Relaxed structures: amorphous Ge14Si14Se58S14

A learned potential made each cell by melting and quenching, and DFT then relaxed it at 0 K.

A cell of the glass, with its volume free (14 Ge, 14 S, 58 Se and 14 Si atoms), relaxed in r2SCAN+rVV10:
100
Lattice="14.5215 0 0 0 14.5215 0 0 0 14.5215" pbc="T T T"
Si 14.003 1.263 0.059
Se 5.427 8.328 0.093
Se 1.355 14.505 0.382
Se 11.847 0.738 0.626
Si 7.439 9.251 0.738
Se 3.57 3.369 0.874
Se 11.388 5.543 1.044
S 14.505 2.97 1.221
Se 13.953 11.616 1.29
Si 13.142 6.968 1.449
Se 6.888 11.338 1.531
Ge 1.906 1.92 1.68
Ge 5.556 2.332 1.683
Se 5.455 14.496 1.922
Se 1.768 9.162 2.347
Se 10.659 11.664 2.385
Se 0.366 5.92 2.539
Se 8.442 8.339 2.621
S 12.462 8.515 2.785
Si 14.137 9.857 2.783
Se 6.121 5.535 2.944
Ge 8.621 10.667 3.031
Se 9.745 13.742 3.039
S 2.257 12.698 3.157
Si 0.125 12.562 3.255
Se 6.437 3.319 3.666
Se 13.656 0.03 3.756
Se 5.222 8.905 3.85
Se 2.624 1.855 3.929
Ge 2.917 8.826 4.407
Se 13.632 5.782 4.545
Se 11.149 2.531 4.713
Ge 5.11 6.707 4.747
Se 13.889 10.987 4.729
S 5.079 12.634 4.906
S 9.124 5.373 5.136
Ge 0.911 0.784 5.158
Se 2.777 6.597 5.243
S 8.207 11.247 5.156
Si 9.293 13.072 5.176
Ge 2.881 12.283 5.252
Ge 13.079 3.675 5.553
Se 8.014 0.267 5.96
S 2.552 10.234 6.11
Si 10.222 3.927 6.271
Se 11.294 13.086 6.306
Ge 5.809 14.042 6.452
Se 4.799 1.64 6.741
Se 0.095 2.329 6.746
Se 1.658 13.655 6.724
S 5.901 6.32 6.797
Se 9.126 8.46 6.812
Ge 8.127 6.316 6.897
Se 12.025 4.848 7.349
Se 8.773 2.99 7.783
Se 12.155 9.591 7.959
Se 7.775 9.811 8.175
Se 14.196 10.707 8.397
Se 10.539 13.216 8.515
Se 5.446 13.218 8.66
Si 4.611 0.811 8.87
Se 8.717 5.095 8.861
Se 3.995 4.69 8.999
Ge 10.942 11.025 9.408
S 2.598 1.131 9.544
Se 2.679 6.395 9.996
Se 2.715 11.527 10.148
Se 8.943 9.991 10.189
Si 3.516 2.899 10.334
Se 5.685 2.11 10.42
Se 14.369 7.942 10.732
Se 4.248 9.87 10.72
Ge 14.034 10.321 10.735
Se 7.187 7.529 11.279
S 12.016 11.021 11.403
Se 8.663 0.021 11.74
Se 10.89 6.938 11.729
S 10.859 14.469 11.674
Se 1.149 11.554 11.917
S 2.322 3.462 11.985
Se 5.846 11.127 11.965
Si 3.052 5.503 12.061
S 13.7 1.536 12.469
Se 10.331 3.298 12.591
Se 13.855 4.89 12.556
Si 8.961 7.513 12.748
Se 4.613 14.35 12.725
Se 5.112 4.909 12.825
Si 0.04 7.041 12.806
Si 11.629 1.45 12.984
Ge 11.616 5.204 13.206
Si 6.321 6.749 13.229
Se 4.418 12.152 13.519
Se 2.154 6.821 13.667
Se 9.147 9.556 13.736
Se 8.146 13.187 13.662
Ge 6.417 0.191 14.264
Se 8.201 5.982 14.281
S 13.569 8.221 14.271
Se 7.16 2.432 14.422

A cell of the glass, with its volume free (14 Ge, 14 S, 58 Se and 14 Si atoms), relaxed in r2SCAN+rVV10:
100
Lattice="14.445 0 0 0 14.445 0 0 0 14.445" pbc="T T T"
Se 8.859 5.673 0.141
S 12.163 7.745 0.136
Se 11.418 12.4 0.089
Se 2.201 8.716 0.196
Se 7.659 12.618 0.196
Si 13.128 13.753 0.727
Se 9.68 1.213 0.756
Si 13.254 6.059 0.908
Se 9.054 9.355 0.915
Si 1.662 6.601 0.953
Si 7.726 7.476 0.984
S 0.534 12.756 1.046
Se 4.596 14.158 0.987
Se 12.018 4.154 1.149
S 3.491 5.596 1.394
Ge 4.821 7.404 1.579
Si 10.971 8.432 1.776
Si 10.099 5.111 1.948
S 3.489 9.156 1.958
Si 6.395 13.171 2.032
S 12.839 0.171 2.664
Se 0.157 6.587 2.687
Se 6.674 7.012 2.996
Se 12.269 9.877 2.999
Si 0.186 13.523 3.008
Se 8.874 3.55 3.093
Se 7.405 0.393 3.281
Se 10.523 6.847 3.343
Se 6.003 11.327 3.291
S 1.759 0.265 3.803
Se 9.894 12.629 3.817
Se 4.559 2.697 4.163
S 14.392 12.025 4.505
Si 10.749 10.635 4.56
Ge 7.94 11.592 4.681
Se 5.661 0.65 4.827
Se 1.429 9.145 4.84
Se 8.846 9.382 4.751
Se 12.277 4.15 4.902
Si 10.03 3.611 5.046
Se 2.607 7.104 5.088
Se 4.677 7.966 5.639
Ge 1.431 13.346 5.555
Se 9.893 1.619 6.122
S 4.386 3.547 6.139
Se 3.429 12.226 6.053
Se 13.79 1.743 6.193
Se 9.189 5.314 6.326
Se 12.475 7.569 6.523
Se 11.752 11.028 6.628
Se 7.555 12.973 6.588
Ge 11.505 5.438 6.792
Ge 2.367 10.208 6.778
Se 2.864 2.001 6.914
Se 0.414 14.405 7.415
Ge 11.814 2.057 7.498
Si 11.261 9.085 7.737
Se 4.015 8.816 7.759
Se 8.995 8.761 7.989
Se 6.212 11.879 8.185
Se 0.658 10.637 8.336
Se 1.982 5.372 8.453
Se 5.862 6.217 8.618
Se 12.114 4.144 8.653
Ge 2.313 3.068 8.976
S 11.63 0.567 9.178
S 8.484 2.244 9.547
Se 3.059 13.814 9.655
Ge 3.886 5.555 9.845
Se 12.213 8.881 9.796
S 0.448 2.241 9.95
S 9.393 5.775 9.858
Se 7.662 11.956 10.008
Ge 8.794 9.835 10.078
Se 4.165 3.259 10.439
Ge 1.793 10.19 10.386
Si 10.185 1.412 10.512
Ge 7.339 6.427 10.454
Se 4.184 10.488 10.571
Se 13.864 13.075 10.714
Ge 1.18 0.289 10.791
Si 8.879 3.938 10.806
Se 10.932 10.504 10.917
Se 1.338 7.921 11.122
Se 7.344 8.554 11.48
Se 3.397 7.006 11.717
Se 9.734 13.955 11.72
S 5.814 0.303 11.803
Se 10.722 3.138 11.915
Se 6.982 4.581 11.931
Ge 3.838 13.695 11.889
Se 0.513 11.46 11.982
Se 4.181 11.457 12.693
Se 2.138 0.522 12.953
Se 12.946 0.951 13.588
Si 10.857 14.429 13.628
Se 0.418 5.538 13.808
Ge 6.444 0.069 13.904
Se 7.797 2.028 14.109
S 6.027 7.803 14.173

A cell of the glass, with its volume free (14 Ge, 14 S, 58 Se and 14 Si atoms), relaxed in r2SCAN+rVV10:
100
Lattice="14.7342 0 0 0 14.7342 0 0 0 14.7342" pbc="T T T"
Ge 13.47 8.601 0.343
Si 7.111 10.86 0.281
Si 6.001 14.192 0.391
Se 12.368 6.524 0.589
S 9.138 11.423 0.651
Se 3.803 14.673 0.795
Se 10.146 0.022 1.022
Si 6.712 8.245 1.213
Se 0.83 8.731 1.437
Ge 13.686 2.756 1.508
Se 5.113 6.649 1.463
Se 12.252 10.192 1.608
Se 13.898 0.43 1.81
Se 1.115 3.636 1.776
Se 8.802 7.681 2.037
S 6.067 10.133 2.009
Si 8.929 13.087 1.971
Se 6.74 13.555 2.452
Se 11.725 3.579 2.6
Ge 14.345 10.304 2.697
Se 0.711 12.403 2.694
Ge 11.761 0.136 2.757
Se 8.308 4.398 2.88
Se 5.535 2.168 3.317
Se 7.866 2.283 3.755
S 11.774 12.887 3.792
Ge 1.826 3.137 3.981
Se 3.676 4.666 4.051
Se 2.159 6.535 4.059
Se 9.592 12.772 4.152
Se 2.417 0.853 4.306
Se 11.398 1.951 4.257
Se 8.56 7.865 4.38
S 14.245 9.977 4.91
Ge 8.641 5.547 4.954
Ge 0.593 11.948 5.006
Ge 4.521 1.376 5.31
Se 2.833 11.79 5.716
Se 0.371 3.691 5.753
Si 1.178 5.837 5.982
S 5.584 14.261 5.972
Se 10.632 4.843 6.107
Se 14.176 13.428 6.465
Se 7.094 4.973 6.656
Se 14.147 7.12 6.656
Se 6.293 10.264 6.92
Se 4.145 2.842 7.183
Se 11.047 0.772 7.335
Se 8.82 1.513 7.439
Ge 9.02 3.902 7.59
Se 2.774 6.065 7.62
Ge 2.265 12.235 7.976
Ge 5.032 14.476 8.137
Se 14.655 11.988 8.251
Se 13.904 5.536 8.411
Se 9.62 11.276 8.408
Si 7.88 9.761 8.477
Se 2.718 14.485 8.537
Se 9.124 7.853 8.566
Se 5.735 1.952 8.673
Si 5.418 11.057 8.916
Si 1.27 5.877 9.306
Se 3.254 10.534 9.285
Se 11.178 14.187 9.288
S 6.136 13.022 9.395
Se 12.636 8.983 9.544
Si 10.422 9.49 9.56
S 9.367 4.646 9.722
Se 14.731 0.878 10.04
Se 6.601 9.833 10.389
S 12.046 2.812 10.544
Si 12.518 0.762 10.554
S 1.388 7.598 10.592
Se 1.824 4.238 10.81
Se 9.821 2.897 10.925
Se 12.916 5.75 11.557
S 9.908 9.974 11.587
Se 6.518 3.62 11.675
Ge 12.512 8.057 11.742
S 4.521 0.768 12.021
Si 2.123 6.165 12
Si 0.076 14.496 12.042
Se 0.65 12.309 12.119
Se 4.238 6.948 12.341
S 10.391 8.165 12.449
Se 3.002 12.49 12.383
Se 12.594 14.406 12.577
S 13.905 9.256 12.984
Si 5.49 2.257 13.213
Se 7.382 5.021 13.371
Si 3.121 14.553 13.35
S 1.262 0.844 13.46
Se 6.18 12.439 13.632
Ge 13.695 5.363 13.74
Se 7.237 8.897 13.82
Se 13.219 3.074 13.927
Ge 5.168 5.578 14.058
Se 1.217 6.1 14.08
Se 4.006 3.527 14.418
Se 7.151 1.332 14.498

A cell of the glass, with its volume free (14 Ge, 14 S, 58 Se and 14 Si atoms), relaxed in r2SCAN+rVV10:
100
Lattice="14.5092 0 0 0 14.5092 0 0 0 14.5092" pbc="T T T"
Se 1.464 13.646 0.03
Se 4.216 11.611 0.221
Si 2.649 0.989 0.669
Si 14.283 0.418 0.881
Si 6.674 4.985 0.896
S 9.932 13.51 0.901
Si 8.977 6.479 1.038
Si 11.483 0.438 1.266
Ge 7.809 14.189 1.302
Se 0.74 8.14 1.468
Se 1.069 10.452 1.642
Se 0.998 2.177 1.713
Se 4.563 4.586 1.651
Se 10.264 8.216 1.67
Se 4.353 0.724 2.161
Se 10.909 2.414 2.207
Se 4.803 8.909 2.214
Ge 4.755 12.898 2.162
S 13.064 13.941 2.327
S 8.062 5.204 2.517
S 7.521 1.494 2.585
S 6.932 12.555 2.564
Se 8.583 9.378 2.942
Ge 2.894 10.087 3.136
Si 9.381 1.448 3.599
Se 4.957 7.15 3.706
Ge 0.394 7.756 3.772
Se 0.848 5.414 3.87
Se 3.52 12.191 4.029
S 12.819 8.436 4.344
S 10.031 14.039 4.286
S 9.357 9.747 4.9
Se 1.999 8.996 5.01
Se 4.057 3.048 5.113
Se 9.269 2.526 5.611
Se 6.049 8.201 5.586
S 12.156 5.233 5.683
Si 10.573 0.68 6.007
Ge 14.374 5.178 6.013
Se 13.807 12.687 6.003
Se 12.753 1.357 6.124
Se 5.578 1.569 6.097
Si 12.505 7.311 6.131
Se 9.051 7.927 6.22
Se 3.078 6.238 6.725
Ge 2.996 3.915 7.071
S 6.912 4.998 7.069
Se 14.156 10.636 7.069
Ge 5.342 6.604 7.221
Se 0.688 3.361 7.263
Se 14.467 7.193 7.299
Se 2.215 0.276 7.542
Se 11.01 8.276 7.522
Si 12.747 14.028 7.499
Se 3.474 11.043 7.843
Se 10.463 13.816 7.812
Ge 6.071 3.077 7.883
Se 10.756 3.849 8.431
Se 7.341 10.29 8.409
Se 6.003 13.721 8.557
Se 1.291 10.856 8.713
Ge 3.654 13.25 8.694
S 4.113 3.382 8.926
Se 5.021 7.603 9.337
Se 7.488 1.962 9.402
Si 1.139 0.32 9.581
Se 13.514 13.962 9.633
Se 7.21 8.355 9.717
Se 12.469 4.712 9.79
Ge 6.876 11.995 9.999
Ge 9.1 3.557 10.086
Se 1.006 6.219 10.503
Se 13.624 9.625 10.459
Se 1.002 2.354 10.681
Se 2.645 13.611 10.827
Se 8.926 12.694 11.045
Se 13.248 2.934 11.102
Se 8.195 5.456 11.178
Se 9.766 8.871 11.454
S 5.333 11.458 11.521
Si 0.181 8.014 11.657
Se 9.921 2.454 12.043
Ge 11.979 9.308 12.138
Se 4.382 5.562 12.273
Si 2.258 6.374 12.416
Si 9.418 10.926 12.421
S 2.005 8.494 12.708
Si 8.856 4.229 12.997
Se 13.012 7.432 13.12
Se 3.53 1.954 13.296
Se 11.509 11.337 13.284
Ge 6.197 12.097 13.493
Se 6.72 14.406 13.706
Se 12.662 0.991 13.892
Ge 3.532 4.198 14.027
S 7.176 3.401 14.055
Se 1.341 5.092 14.091
Se 7.934 10.627 14.131
Se 10.434 5.287 14.252
Se 7.071 6.991 14.369

A cell of the glass, with its volume free (14 Ge, 14 S, 58 Se and 14 Si atoms), relaxed in r2SCAN+rVV10:
100
Lattice="14.5803 0 0 0 14.5803 0 0 0 14.5803" pbc="T T T"
Ge 0.862 9.1 0.088
Se 9.228 9.489 0.419
Se 9.382 12.894 0.353
Se 13.043 5.966 0.8
Se 5.049 8.156 1.028
Se 4.407 1.573 1.108
Se 6.41 2.813 1.169
Se 7.848 14.491 1.17
Ge 6.732 6.532 1.531
Se 2.103 5.98 1.628
Se 10.933 6.507 1.76
Se 11.324 1.793 1.863
Se 1.146 8.095 2.247
Se 0.906 0.207 2.295
Se 9.503 3.291 2.574
Ge 9.321 0.953 2.719
Se 6.064 4.554 2.719
Se 7.193 11.233 2.909
S 8.046 7.454 3.126
Se 12.242 12.926 3.088
S 14.036 3.549 3.22
Se 4.466 8.473 3.293
Ge 1.323 4.762 3.536
Ge 6.684 9.103 3.831
Si 0.646 1.887 3.859
Si 14.284 13.662 3.854
Se 5.846 0.176 4.024
Se 11.977 9.34 4.102
Se 2.631 2.932 4.311
Se 0.446 11.625 4.606
Se 3.658 11.797 4.612
Ge 5.941 12.417 4.555
Si 12.755 11.376 4.705
Se 9.564 14.376 4.761
Se 1.26 6.503 5.119
S 12.021 6.052 5.38
Se 14.2 0.675 5.501
Si 7.458 0.111 5.614
S 5.11 5.939 6.142
Ge 11.996 8.168 6.171
Se 7.117 9.141 6.161
Si 13.954 6.09 6.288
S 3.281 13.144 6.362
Se 10.527 3.001 6.535
Se 7.01 12.705 6.673
Se 7.132 1.979 6.847
S 3.503 8.943 6.776
Si 5.365 7.926 6.914
Se 10.047 11.007 6.905
Se 12.225 11.938 6.855
Se 14.307 4.117 7.331
S 13.881 7.932 7.375
Se 10.458 8.892 7.821
Se 2.106 12.058 7.87
Si 9.133 1.888 7.957
Ge 12.11 3.72 8.121
Si 4.818 5.628 8.253
S 2.71 5.44 8.379
Se 9.801 14.351 8.475
Ge 3.395 10.212 8.649
S 5.801 7.415 8.925
S 5.819 4.049 9.223
Se 3.578 1.006 9.265
Se 11.181 5.429 9.464
Se 1.29 1.01 9.692
Se 5.344 11.023 9.707
Se 12.619 2.176 9.873
S 8.836 2.644 9.948
Se 1.727 9.237 10.021
Ge 4.121 3.086 10.337
Se 2.358 4.672 10.443
Si 9.298 0.645 10.532
Si 12.065 4.03 11.061
Se 8.15 8.559 11.286
Ge 6.015 9.574 11.477
Se 7.621 14.16 11.657
Se 14.26 12.681 11.847
S 13.73 5.074 11.919
Se 10.262 11.393 11.931
Ge 1.092 14.578 11.872
Se 10.996 0.344 12.034
Se 4.691 7.762 12.193
Ge 2.627 8.887 12.181
S 5.136 2.914 12.33
Se 11.103 7.421 12.689
Si 9.493 13.377 12.716
Si 8.59 10.146 12.888
Se 3.2 14.142 12.853
Se 10.839 3.721 12.972
Se 1.045 7.383 13.045
S 1.714 3.054 13.205
Se 6.551 11.137 13.187
Se 0.049 1.609 13.304
Si 12.207 5.515 13.328
Ge 3.59 1.808 13.484
Se 2.561 10.584 13.853
Se 7.94 5.978 14.148
Se 13.905 12.487 14.233
Si 9.762 7.34 14.521
Se 13.326 10.274 14.535

A cell of the glass, with its volume free (14 Ge, 14 S, 58 Se and 14 Si atoms), relaxed in r2SCAN+rVV10:
100
Lattice="14.4228 0 0 0 14.4228 0 0 0 14.4228" pbc="T T T"
Se 7.853 7.257 0.115
Se 7.303 0.298 0.202
Se 0.458 1.195 0.437
Se 14.177 6.783 0.62
Se 4.37 4.877 0.786
Ge 6.568 9.035 1.069
Se 9.782 11.807 1.125
Ge 7.53 12.562 1.156
Ge 13.927 13.582 1.219
Se 10.623 5.536 1.309
Se 4.275 1.383 1.444
Se 6.551 4.302 1.534
Se 4.298 8.485 1.513
Se 1.388 12.185 1.618
Se 12.751 10.244 1.846
Si 12.719 5.88 2.113
Se 13.556 3.802 2.492
Se 1.494 4.077 2.452
Se 5.932 2.542 2.871
Se 0.353 10.548 2.964
Se 6.041 12.433 3.007
Ge 10.633 12.748 3.121
Se 12.596 14.072 3.116
Se 7.327 8.895 3.322
Si 5.146 8.265 3.644
S 12.197 7.283 3.672
Se 9.212 0.081 3.857
Se 1.15 7.341 4.232
Se 1.134 0.829 4.322
S 10.933 10.964 4.45
Ge 1.749 3.123 4.623
Se 4.81 6.202 4.573
Ge 7.412 13.27 4.743
S 11.282 4.152 5.085
S 4.014 9.398 5.083
Si 11.488 6.246 5.402
Si 3.093 7.483 5.431
Se 8.05 3.102 5.471
Se 3.928 2.974 5.555
S 6.022 0.194 5.847
S 9.542 6.991 5.897
S 2.597 12.491 5.885
Se 0.17 3.863 6.191
Ge 0.472 6.198 6.194
Si 1.886 0.052 6.304
Ge 10.294 11.729 6.432
Se 7.942 11.762 6.502
Si 9.852 3.811 6.637
S 14.048 10.81 6.851
Se 11.408 13.796 6.851
Ge 7.614 1.313 6.954
Se 12.837 6.852 7.144
Se 3.081 1.697 7.342
Se 2.319 6.923 7.51
Si 1.305 11.993 7.514
Se 9.44 5.768 7.766
Si 9.738 0.555 7.852
Se 10.756 9.981 7.949
S 0.657 13.976 8
S 10.615 2.509 8.175
Si 12.897 10.422 8.623
Se 6.714 2.379 8.876
Se 5.272 7.183 8.903
Se 2.277 10.622 9.03
Se 6.223 10.834 9.47
Se 4.495 14.046 9.648
S 13.456 8.667 9.709
Se 9.286 13.852 9.757
S 0.09 4.712 9.895
Se 3.634 3.797 10.01
Ge 4.095 11.763 10.102
Si 6.221 8.747 10.292
Se 12.963 11.984 10.306
Ge 7.618 0.943 10.542
Si 4.531 5.81 10.61
Se 8.361 8.143 10.856
Si 1.864 4.772 11.084
Se 1.342 0.029 11.455
S 2.781 6.651 11.533
Ge 13.244 9.959 11.528
Se 12.596 1.67 11.611
Ge 13.541 3.859 11.743
Se 5.76 14.368 11.652
Se 6.28 5.145 11.936
Se 11.677 5.265 12.132
Se 8.67 2.311 12.189
S 5.293 8.572 12.232
Se 3.398 11.435 12.386
Si 6.981 7.259 12.455
Si 14.035 0.418 12.889
Se 11.462 9.18 12.915
Se 0.621 9.711 13.038
Se 2.925 13.627 13.003
Se 1.092 3.871 13.052
Se 9.421 0.531 13.493
Se 12.777 13.062 13.619
Se 10.858 4.012 13.962
Se 4.334 2.804 14.055
Se 6.649 10.958 14.088
Ge 13.302 8.888 14.406
